Relaxed structures from a DFT study of the reaction MoO2Cl2* + H* → MoO2Cl* + HCl* on Mo(110) precovered with 5.3 H per nm²

They can include metastable forms and reference structures, such as a clean host or a free molecule. Learned potentials proposed many of the starting structures, and made any amorphous part.

A slab (H6Mo64), relaxed in rev-vdW-DF2 with the first 32 atoms held:
70
Lattice="10.9074 0 0 -3.6358 10.2836 0 0 0 27.5" pbc="T T F"
Mo 0 0 6
Mo 2.727 0 6
Mo 5.454 0 6
Mo 8.181 0 6
Mo -0.909 2.571 6
Mo 1.818 2.571 6
Mo 4.545 2.571 6
Mo 7.272 2.571 6
Mo -1.818 5.142 6
Mo 0.909 5.142 6
Mo 3.636 5.142 6
Mo 6.363 5.142 6
Mo -2.727 7.713 6
Mo 0 7.713 6
Mo 2.727 7.713 6
Mo 5.454 7.713 6
Mo 0.909 1.285 8.226
Mo 3.636 1.285 8.226
Mo 6.363 1.285 8.226
Mo 9.089 1.285 8.226
Mo 0 3.856 8.226
Mo 2.727 3.856 8.226
Mo 5.454 3.856 8.226
Mo 8.181 3.856 8.226
Mo -0.909 6.427 8.226
Mo 1.818 6.427 8.226
Mo 4.545 6.427 8.226
Mo 7.272 6.427 8.226
Mo -1.818 8.998 8.226
Mo 0.909 8.998 8.226
Mo 3.636 8.998 8.226
Mo 6.363 8.998 8.226
Mo 7.266 2.577 10.448
Mo 2.725 0.002 10.467
Mo 5.452 0 10.463
Mo 1.826 2.569 10.451
Mo 4.544 2.568 10.461
Mo 9.996 2.569 10.462
Mo -1.816 5.144 10.458
Mo 0.91 5.145 10.46
Mo 3.637 5.14 10.466
Mo 6.364 5.139 10.467
Mo -2.725 7.712 10.455
Mo -0.006 7.716 10.454
Mo 2.731 7.713 10.468
Mo 5.458 7.707 10.459
Mo -3.631 10.28 10.461
Mo 4.544 10.279 10.466
Mo 0.901 1.292 12.621
Mo 3.585 1.329 12.627
Mo 6.38 1.286 12.623
Mo 9.06 1.307 12.611
Mo 2.721 3.848 12.618
Mo 5.492 3.817 12.617
Mo 8.219 3.827 12.607
Mo -0.017 3.871 12.608
Mo -0.885 6.41 12.611
Mo 1.786 6.444 12.607
Mo 7.327 6.402 12.615
Mo -1.813 8.977 12.623
Mo 0.92 8.991 12.639
Mo 3.626 9.004 12.623
Mo 6.383 8.985 12.64
Mo 4.565 6.424 12.667
H 10.367 0.388 13.712
H 3.084 5.525 13.708
H 5.867 5.494 13.722
H 4.919 8.097 13.735
H -0.386 9.903 13.723
H 2.347 9.916 13.737
